Relaxed structures from a DFT study of Si(CH3)2 adsorbed on Mo(110)

They can include metastable forms and reference structures, such as a clean host or a free molecule. Learned potentials proposed many of the starting structures, and made any amorphous part.

A slab (C2H6Mo64Si), relaxed in rev-vdW-DF2 with the first 32 atoms held:
73
Lattice="10.9074 0 0 -3.6358 10.2836 0 0 0 25" pbc="T T F"
Mo 0 0 6
Mo 2.727 0 6
Mo 5.454 0 6
Mo 8.181 0 6
Mo -0.909 2.571 6
Mo 1.818 2.571 6
Mo 4.545 2.571 6
Mo 7.272 2.571 6
Mo -1.818 5.142 6
Mo 0.909 5.142 6
Mo 3.636 5.142 6
Mo 6.363 5.142 6
Mo -2.727 7.713 6
Mo 0 7.713 6
Mo 2.727 7.713 6
Mo 5.454 7.713 6
Mo 0.909 1.285 8.226
Mo 3.636 1.285 8.226
Mo 6.363 1.285 8.226
Mo 9.089 1.285 8.226
Mo 0 3.856 8.226
Mo 2.727 3.856 8.226
Mo 5.454 3.856 8.226
Mo 8.181 3.856 8.226
Mo -0.909 6.427 8.226
Mo 1.818 6.427 8.226
Mo 4.545 6.427 8.226
Mo 7.272 6.427 8.226
Mo -1.818 8.998 8.226
Mo 0.909 8.998 8.226
Mo 3.636 8.998 8.226
Mo 6.363 8.998 8.226
Mo 8.197 0.024 10.427
Mo -0.901 2.58 10.464
Mo 1.822 2.563 10.463
Mo 4.545 2.572 10.455
Mo 7.267 2.576 10.462
Mo 0.907 5.135 10.462
Mo 3.633 5.145 10.466
Mo 6.353 5.149 10.467
Mo 9.083 5.144 10.464
Mo -2.727 7.714 10.454
Mo 0.006 7.71 10.469
Mo 2.727 7.707 10.457
Mo 5.458 7.721 10.463
Mo -3.631 10.281 10.462
Mo -0.902 10.276 10.467
Mo 1.817 10.282 10.471
Mo 0.905 1.28 12.602
Mo 3.645 1.286 12.609
Mo 6.348 1.306 12.609
Mo 9.085 1.274 12.588
Mo -0.016 3.837 12.591
Mo 2.741 3.819 12.594
Mo 5.445 3.865 12.609
Mo 8.183 3.853 12.602
Mo -0.955 6.431 12.575
Mo 7.252 6.431 12.607
Mo -1.802 8.998 12.606
Mo 0.928 9.026 12.638
Mo 3.633 9.04 12.597
Mo 6.372 8.981 12.598
Mo 1.805 6.372 12.665
Mo 4.542 6.425 12.654
H 0.834 6.012 14.612
Si 3.019 7.658 14.597
C 1.505 6.64 15.265
H 0.821 7.35 15.756
H 1.913 5.931 16.003
H 4.729 8.759 16.058
C 3.874 8.095 16.233
H 4.23 7.172 16.719
H 3.162 8.592 16.91

A slab (C2H6Mo64Si), relaxed in rev-vdW-DF2 with the first 32 atoms held:
73
Lattice="10.9074 0 0 -3.6358 10.2836 0 0 0 25" pbc="T T F"
Mo 0 0 6
Mo 2.727 0 6
Mo 5.454 0 6
Mo 8.181 0 6
Mo -0.909 2.571 6
Mo 1.818 2.571 6
Mo 4.545 2.571 6
Mo 7.272 2.571 6
Mo -1.818 5.142 6
Mo 0.909 5.142 6
Mo 3.636 5.142 6
Mo 6.363 5.142 6
Mo -2.727 7.713 6
Mo 0 7.713 6
Mo 2.727 7.713 6
Mo 5.454 7.713 6
Mo 0.909 1.285 8.226
Mo 3.636 1.285 8.226
Mo 6.363 1.285 8.226
Mo 9.089 1.285 8.226
Mo 0 3.856 8.226
Mo 2.727 3.856 8.226
Mo 5.454 3.856 8.226
Mo 8.181 3.856 8.226
Mo -0.909 6.427 8.226
Mo 1.818 6.427 8.226
Mo 4.545 6.427 8.226
Mo 7.272 6.427 8.226
Mo -1.818 8.998 8.226
Mo 0.909 8.998 8.226
Mo 3.636 8.998 8.226
Mo 6.363 8.998 8.226
Mo 6.346 5.118 10.427
Mo 2.729 0.006 10.462
Mo -0.91 2.57 10.455
Mo 1.813 2.579 10.463
Mo 4.537 2.562 10.464
Mo 7.277 2.566 10.462
Mo -1.817 5.143 10.471
Mo 0.902 5.149 10.467
Mo 3.631 5.145 10.462
Mo -2.727 7.719 10.457
Mo -0.006 7.715 10.469
Mo 2.727 7.711 10.454
Mo 5.449 7.704 10.462
Mo -3.633 10.281 10.466
Mo 1.824 10.282 10.464
Mo 4.554 10.276 10.466
Mo 0.895 1.322 12.594
Mo 3.651 1.305 12.591
Mo 6.361 1.29 12.601
Mo 9.098 1.278 12.609
Mo 8.195 3.837 12.609
Mo -0.009 3.856 12.609
Mo 2.731 3.862 12.602
Mo 5.458 3.868 12.588
Mo -0.927 6.399 12.637
Mo 1.803 6.428 12.606
Mo 4.536 6.445 12.598
Mo 7.276 6.386 12.598
Mo 0.955 8.995 12.574
Mo 3.655 8.995 12.607
Mo 6.364 9.003 12.652
Mo -1.806 9.053 12.666
Si 7.876 7.774 14.599
H -0.831 9.4 14.612
C -1.508 8.78 15.265
H -0.831 8.065 15.758
H -1.91 9.494 16.001
H 6.143 6.71 16.06
C 7.006 7.364 16.233
H 6.66 8.297 16.708
H 7.707 6.864 16.921

A slab (C2H6Mo64Si), relaxed in rev-vdW-DF2 with the first 32 atoms held:
73
Lattice="10.9074 0 0 -3.6358 10.2836 0 0 0 25" pbc="T T F"
Mo 0 0 6
Mo 2.727 0 6
Mo 5.454 0 6
Mo 8.181 0 6
Mo -0.909 2.571 6
Mo 1.818 2.571 6
Mo 4.545 2.571 6
Mo 7.272 2.571 6
Mo -1.818 5.142 6
Mo 0.909 5.142 6
Mo 3.636 5.142 6
Mo 6.363 5.142 6
Mo -2.727 7.713 6
Mo 0 7.713 6
Mo 2.727 7.713 6
Mo 5.454 7.713 6
Mo 0.909 1.285 8.226
Mo 3.636 1.285 8.226
Mo 6.363 1.285 8.226
Mo 9.089 1.285 8.226
Mo 0 3.856 8.226
Mo 2.727 3.856 8.226
Mo 5.454 3.856 8.226
Mo 8.181 3.856 8.226
Mo -0.909 6.427 8.226
Mo 1.818 6.427 8.226
Mo 4.545 6.427 8.226
Mo 7.272 6.427 8.226
Mo -1.818 8.998 8.226
Mo 0.909 8.998 8.226
Mo 3.636 8.998 8.226
Mo 6.363 8.998 8.226
Mo -0.017 7.689 10.427
Mo 5.454 0.006 10.457
Mo 8.175 0.003 10.469
Mo -0.902 2.569 10.464
Mo 1.827 2.563 10.467
Mo 4.548 2.568 10.466
Mo 7.274 2.578 10.461
Mo 0.914 5.137 10.462
Mo 3.635 5.141 10.455
Mo 9.082 5.132 10.464
Mo 6.358 5.15 10.463
Mo 2.728 7.714 10.471
Mo 5.446 7.72 10.467
Mo 8.176 7.715 10.462
Mo -3.635 10.282 10.454
Mo -0.913 10.275 10.463
Mo 0.928 1.282 12.607
Mo 9.136 1.282 12.574
Mo 2.736 3.849 12.609
Mo -0.002 3.86 12.602
Mo 5.439 3.894 12.594
Mo 8.196 3.876 12.591
Mo -0.905 6.439 12.588
Mo 1.833 6.407 12.609
Mo 4.536 6.427 12.609
Mo 7.276 6.433 12.602
Mo -1.826 9.015 12.598
Mo 0.913 8.956 12.599
Mo 3.617 8.97 12.637
Mo 6.347 8.999 12.606
Mo 3.639 1.29 12.654
Mo 6.375 1.34 12.666
Si 5.159 0.058 14.598
H 7.358 1.689 14.608
C 6.684 1.065 15.261
H 7.364 0.351 15.75
H 6.282 1.778 15.998
H -0.195 9.266 16.068
C 0.659 9.934 16.235
H 3.935 0.583 16.698
H 1.366 9.452 16.929

A slab (C2H6Mo64Si), relaxed in rev-vdW-DF2 with the first 32 atoms held:
73
Lattice="10.9074 0 0 -3.6358 10.2836 0 0 0 25" pbc="T T F"
Mo 0 0 6
Mo 2.727 0 6
Mo 5.454 0 6
Mo 8.181 0 6
Mo -0.909 2.571 6
Mo 1.818 2.571 6
Mo 4.545 2.571 6
Mo 7.272 2.571 6
Mo -1.818 5.142 6
Mo 0.909 5.142 6
Mo 3.636 5.142 6
Mo 6.363 5.142 6
Mo -2.727 7.713 6
Mo 0 7.713 6
Mo 2.727 7.713 6
Mo 5.454 7.713 6
Mo 0.909 1.285 8.226
Mo 3.636 1.285 8.226
Mo 6.363 1.285 8.226
Mo 9.089 1.285 8.226
Mo 0 3.856 8.226
Mo 2.727 3.856 8.226
Mo 5.454 3.856 8.226
Mo 8.181 3.856 8.226
Mo -0.909 6.427 8.226
Mo 1.818 6.427 8.226
Mo 4.545 6.427 8.226
Mo 7.272 6.427 8.226
Mo -1.818 8.998 8.226
Mo 0.909 8.998 8.226
Mo 3.636 8.998 8.226
Mo 6.363 8.998 8.226
Mo 2.743 7.737 10.427
Mo 2.728 0.001 10.455
Mo 5.449 0.005 10.462
Mo 8.188 0.009 10.464
Mo 1.815 2.574 10.466
Mo 4.536 2.578 10.466
Mo 7.265 2.573 10.465
Mo 9.996 2.564 10.462
Mo -1.812 5.139 10.469
Mo 0.909 5.135 10.457
Mo 6.362 5.143 10.454
Mo 3.64 5.15 10.463
Mo -2.72 7.705 10.467
Mo -0.001 7.711 10.471
Mo 5.458 7.71 10.462
Mo -3.631 10.276 10.463
Mo 0.923 1.249 12.594
Mo 3.627 1.293 12.609
Mo 6.365 1.282 12.601
Mo 9.074 1.266 12.591
Mo 5.434 3.859 12.607
Mo 8.135 3.86 12.575
Mo 4.553 6.41 12.598
Mo 7.287 6.427 12.606
Mo -0.891 6.456 12.637
Mo 1.814 6.469 12.599
Mo -1.809 8.998 12.609
Mo 0.894 9.018 12.609
Mo 3.632 8.986 12.588
Mo 6.358 8.992 12.602
Mo -0.012 3.802 12.666
Mo 2.725 3.851 12.653
H -0.99 3.457 14.611
Si 1.213 5.08 14.599
C -0.312 4.077 15.264
H -0.989 4.794 15.754
H 0.087 3.362 16.002
H 2.947 6.139 16.064
C 2.081 5.487 16.235
H 2.424 4.553 16.71
H 1.38 5.989 16.921

A slab (C2H6Mo64Si), relaxed in rev-vdW-DF2 with the first 32 atoms held:
73
Lattice="10.9074 0 0 -3.6358 10.2836 0 0 0 25" pbc="T T F"
Mo 0 0 6
Mo 2.727 0 6
Mo 5.454 0 6
Mo 8.181 0 6
Mo -0.909 2.571 6
Mo 1.818 2.571 6
Mo 4.545 2.571 6
Mo 7.272 2.571 6
Mo -1.818 5.142 6
Mo 0.909 5.142 6
Mo 3.636 5.142 6
Mo 6.363 5.142 6
Mo -2.727 7.713 6
Mo 0 7.713 6
Mo 2.727 7.713 6
Mo 5.454 7.713 6
Mo 0.909 1.285 8.226
Mo 3.636 1.285 8.226
Mo 6.363 1.285 8.226
Mo 9.089 1.285 8.226
Mo 0 3.856 8.226
Mo 2.727 3.856 8.226
Mo 5.454 3.856 8.226
Mo 8.181 3.856 8.226
Mo -0.909 6.427 8.226
Mo 1.818 6.427 8.226
Mo 4.545 6.427 8.226
Mo 7.272 6.427 8.226
Mo -1.818 8.998 8.226
Mo 0.909 8.998 8.226
Mo 3.636 8.998 8.226
Mo 6.363 8.998 8.226
Mo 5.47 7.737 10.427
Mo 0.008 0.009 10.464
Mo 5.455 0.001 10.455
Mo 8.176 0.005 10.462
Mo 1.816 2.564 10.462
Mo 4.542 2.574 10.466
Mo 7.263 2.578 10.466
Mo 9.992 2.573 10.464
Mo -1.818 5.143 10.454
Mo 0.915 5.139 10.469
Mo 3.636 5.135 10.457
Mo 6.367 5.15 10.462
Mo -2.722 7.71 10.462
Mo 0.007 7.705 10.467
Mo 2.726 7.711 10.471
Mo -0.905 10.275 10.463
Mo 3.65 1.248 12.594
Mo 0.894 1.266 12.591
Mo 6.354 1.293 12.609
Mo 9.092 1.281 12.601
Mo -0.046 3.86 12.574
Mo 8.162 3.859 12.607
Mo -0.894 6.427 12.606
Mo 7.28 6.41 12.598
Mo 1.836 6.455 12.637
Mo 4.541 6.469 12.599
Mo -1.822 8.992 12.602
Mo 0.918 8.998 12.609
Mo 3.621 9.018 12.609
Mo 6.359 8.986 12.588
Mo 2.715 3.802 12.666
Mo 5.452 3.851 12.652
H 1.739 3.455 14.611
Si 3.941 5.079 14.599
C 2.416 4.076 15.264
H 1.738 4.793 15.754
H 2.815 3.363 16.002
H 5.676 6.137 16.064
C 4.81 5.486 16.235
H 5.152 4.552 16.71
H 4.109 5.988 16.921
